Relaxed structures: Im-3m Mo(111) on P63/mmc BN(0001)

1 cell of Mo(111) on 3 of BN(0001), with [1-10] along [1-100]; the film is strained by −2.7% and −2.7% in the plane and +2.4% along its normal. The learned potential PET-MAD placed the film on the substrate, for up to three pairs of terminations. DFT then relaxed up to 6 Å on each side of the interface, with the rest of the substrate held and the rest of the film rigid, and the same atoms of each slab alone.

The interface (B18Mo13N18), relaxed in r2SCAN+rVV10:
49
Lattice="0 4.3341 0 -3.7534 -2.1671 0 0 0 43.2" pbc="T T F"
B -3.737 -0.722 6.832
N -3.737 0.723 6.832
N -1.235 0.723 6.832
B -2.486 1.445 6.832
N -2.486 2.89 6.832
B -1.234 3.612 6.832
B -1.261 0.713 10.155
N -2.512 1.436 10.155
N -0.01 1.436 10.155
B -2.512 2.88 10.155
B -0.01 2.88 10.155
N -1.261 3.603 10.155
N -2.502 -1.445 13.524
B -1.251 -0.722 13.524
N -1.251 0.722 13.524
B -2.502 1.445 13.524
B 0 1.445 13.524
N 0 2.889 13.524
B -2.502 -1.445 16.759
N -1.251 -0.722 16.759
B -1.251 0.722 16.759
N -2.502 1.445 16.759
N 0 1.445 16.759
B 0 2.889 16.759
B -3.753 -0.743 20.084
N -3.753 0.702 20.084
N -1.25 0.702 20.084
B -2.502 1.424 20.084
N -2.502 2.868 20.083
B -1.251 3.591 20.084
B -1.266 0.685 23.395
N -2.502 1.42 23.367
N -0.023 1.426 23.352
B -2.524 2.867 23.399
B -0.008 2.864 23.405
N -1.269 3.571 23.359
Mo -1.282 2.118 25.549
Mo -0.042 4.278 26.45
Mo -2.545 -0.053 27.317
Mo -1.301 2.094 28.225
Mo -0.049 4.267 29.141
Mo -2.554 -0.073 30.075
Mo -1.31 2.086 31.012
Mo -0.059 4.251 31.98
Mo -2.561 -0.082 32.888
Mo -1.309 2.083 33.817
Mo -0.057 4.251 34.813
Mo -2.559 -0.086 35.611
Mo -1.304 2.08 36.346

The strained slab of Im-3m Mo(111) alone (Mo13), relaxed in r2SCAN+rVV10:
13
Lattice="0 4.3341 0 -3.7534 -2.1671 0 0 0 24" pbc="T T F"
Mo -1.279 2.135 6.658
Mo -0.031 4.297 7.411
Mo -2.525 -0.023 8.182
Mo -1.283 2.127 9.188
Mo -0.032 4.294 10.096
Mo -2.534 -0.039 11.061
Mo -1.289 2.118 11.993
Mo -0.038 4.284 12.961
Mo -2.54 -0.05 13.869
Mo -1.288 2.115 14.798
Mo -0.036 4.284 15.794
Mo -2.538 -0.053 16.593
Mo -1.283 2.113 17.328
